Relaxed structures: Fm-3m TiN(100) on Ima2 Ba2In2O5(100)

4 cells of TiN(100) on 1 of Ba2In2O5(100), with [01-1] along [001]; the film is strained by +2.1% and −0.4% in the plane and −0.1% along its normal. The learned potential PET-MAD placed the film on the substrate, for up to three pairs of terminations. DFT then relaxed up to 6 Å on each side of the interface, with the rest of the substrate held and the rest of the film rigid, and the same atoms of each slab alone.

The interface (12 Ba, 12 In, 24 N, 30 O and 24 Ti atoms), relaxed in r2SCAN+rVV10:
102
Lattice="5.9602 0 0 0 6.109 0 0 0 53.76" pbc="T T F"
O 3.003 3.656 7.354
In 2.968 5.389 8.055
O 2.931 0.383 9.642
O 5.783 2.768 10.124
Ba 3.046 2.927 10.333
Ba 5.94 0.22 10.453
O 1.511 4.612 12.093
O 4.454 4.67 12.137
In 5.941 3.1 12.172
In 2.954 0.003 12.401
O 1.485 1.521 12.366
O 4.424 1.51 12.42
Ba 2.98 3.143 14.091
Ba 0 6.021 14.091
O 5.802 3.382 14.555
O 2.821 5.782 14.555
In 3.132 0.379 16.445
O 5.184 0.802 16.445
O 2.204 2.253 16.445
In 0.152 2.676 16.445
O 5.802 3.382 18.336
O 2.821 5.782 18.336
Ba 2.98 3.143 18.8
Ba 0 6.021 18.8
O 4.464 1.501 20.484
O 1.484 1.553 20.484
In 2.951 0 20.618
In 5.931 3.055 20.618
O 1.484 4.556 20.753
O 4.464 4.608 20.753
Ba 0 0.088 22.436
Ba 2.98 2.966 22.436
O 2.821 0.327 22.9
O 5.802 2.727 22.9
In 0.152 3.433 24.791
O 2.204 3.856 24.791
O 5.184 5.307 24.791
In 3.132 5.73 24.791
O 2.821 0.327 26.681
O 5.802 2.727 26.681
Ba 0 0.088 27.146
Ba 2.98 2.966 27.146
O 4.442 4.591 28.821
O 1.472 4.579 28.879
In 2.953 6.084 28.904
In 5.939 3.037 29.049
O 1.498 1.521 29.107
O 4.464 1.463 29.077
Ba 5.93 5.951 30.743
Ba 3.042 2.946 30.891
O 5.772 3.344 31.165
O 2.978 6.048 31.224
In 2.955 5.825 33.185
O 2.947 1.938 33.716
Ti 2.947 2.102 35.429
N 1.43 0.564 35.85
N 4.464 0.564 35.849
N 1.444 3.611 35.828
N 4.45 3.611 35.828
Ti 2.946 5.121 35.885
Ti 5.927 2.091 35.956
Ti 5.926 5.133 35.953
Ti 1.494 0.571 37.944
Ti 4.399 0.571 37.944
N 2.947 2.085 37.923
N 5.927 2.085 37.921
N 2.947 5.139 37.932
N 5.927 5.138 37.902
Ti 1.497 3.597 37.951
Ti 4.397 3.598 37.951
Ti 5.927 2.085 40.015
Ti 2.947 5.141 40.016
Ti 5.928 5.139 40.016
N 1.459 0.563 40.068
N 4.436 0.562 40.068
Ti 2.948 2.083 40.056
N 1.458 3.607 40.069
N 4.436 3.607 40.069
N 2.949 2.085 42.145
N 5.929 2.085 42.145
N 2.949 5.14 42.145
N 5.929 5.14 42.145
Ti 1.456 0.559 42.173
Ti 4.436 0.559 42.173
Ti 1.456 3.613 42.173
Ti 4.436 3.613 42.173
Ti 2.947 2.084 44.248
Ti 5.927 2.084 44.248
Ti 2.947 5.139 44.248
Ti 5.927 5.139 44.248
N 1.459 0.557 44.268
N 4.439 0.557 44.268
N 1.459 3.612 44.268
N 4.439 3.612 44.268
Ti 1.459 0.556 46.241
Ti 4.439 0.556 46.241
Ti 1.459 3.611 46.241
Ti 4.439 3.611 46.241
N 2.951 2.086 46.414
N 5.931 2.086 46.414
N 2.951 5.14 46.414
N 5.931 5.14 46.414

The slab of Ima2 Ba2In2O5(100) alone (12 Ba, 12 In and 30 O atoms), relaxed in r2SCAN+rVV10:
54
Lattice="5.9602 0 0 0 6.109 0 0 0 40.32" pbc="T T F"
O 3.003 3.656 7.046
In 2.968 5.389 7.748
O 2.931 0.383 9.335
O 5.783 2.768 9.816
Ba 3.046 2.927 10.026
Ba 5.94 0.22 10.145
O 1.511 4.612 11.785
O 4.454 4.67 11.829
In 5.941 3.1 11.864
In 2.954 0.003 12.094
O 1.485 1.521 12.058
O 4.424 1.51 12.112
Ba 2.98 3.143 13.783
Ba 0 6.021 13.783
O 5.802 3.382 14.247
O 2.821 5.782 14.247
In 3.132 0.379 16.138
O 5.184 0.802 16.138
O 2.204 2.253 16.138
In 0.152 2.676 16.138
O 5.802 3.382 18.028
O 2.821 5.782 18.028
Ba 2.98 3.143 18.493
Ba 0 6.021 18.493
O 4.464 1.501 20.176
O 1.484 1.553 20.176
In 2.951 0 20.31
In 5.931 3.055 20.31
O 1.484 4.556 20.445
O 4.464 4.608 20.445
Ba 0 0.088 22.128
Ba 2.98 2.966 22.128
O 2.821 0.327 22.593
O 5.802 2.727 22.593
In 0.152 3.433 24.483
O 2.204 3.856 24.483
O 5.184 5.307 24.483
In 3.132 5.73 24.483
O 2.821 0.327 26.374
O 5.802 2.727 26.374
Ba 0 0.088 26.838
Ba 2.98 2.966 26.838
O 4.429 4.599 28.507
In 2.954 6.104 28.534
O 1.487 4.583 28.562
O 4.459 1.438 28.795
O 1.508 1.497 28.838
In 5.939 3.012 28.755
Ba 5.933 5.888 30.475
Ba 3.027 3.159 30.577
O 5.795 3.362 30.806
O 2.967 5.727 31.192
In 2.943 0.656 32.81
O 2.912 2.399 33.47

The strained slab of Fm-3m TiN(100) alone (24 N and 24 Ti atoms), relaxed in r2SCAN+rVV10:
48
Lattice="5.9602 0 0 0 6.109 0 0 0 24" pbc="T T F"
N 1.46 0.555 6.703
N 4.44 0.555 6.703
N 1.459 3.609 6.703
N 4.44 3.609 6.703
Ti 2.949 2.082 6.866
Ti 5.93 2.082 6.866
Ti 2.95 5.136 6.866
Ti 5.93 5.136 6.866
N 2.949 2.082 8.834
N 5.93 2.082 8.834
N 2.95 5.137 8.834
N 5.93 5.136 8.834
Ti 1.46 0.555 8.869
Ti 4.44 0.555 8.869
Ti 1.46 3.609 8.87
Ti 4.439 3.609 8.87
Ti 2.95 2.082 10.923
Ti 5.93 2.082 10.923
Ti 2.95 5.136 10.923
Ti 5.93 5.137 10.923
N 1.46 0.555 10.973
N 4.44 0.555 10.973
N 1.46 3.609 10.973
N 4.44 3.609 10.973
N 2.951 2.082 13.041
N 5.931 2.082 13.041
N 2.951 5.136 13.041
N 5.931 5.136 13.041
Ti 1.458 0.556 13.069
Ti 4.439 0.556 13.069
Ti 1.458 3.61 13.069
Ti 4.439 3.61 13.069
Ti 2.95 2.081 15.144
Ti 5.93 2.081 15.144
Ti 2.95 5.136 15.144
Ti 5.93 5.136 15.144
N 1.461 0.554 15.164
N 4.441 0.554 15.164
N 1.461 3.609 15.164
N 4.441 3.609 15.164
Ti 1.461 0.553 17.137
Ti 4.441 0.553 17.137
Ti 1.461 3.608 17.137
Ti 4.441 3.608 17.137
N 2.953 2.083 17.31
N 5.933 2.083 17.31
N 2.953 5.137 17.31
N 5.933 5.137 17.31
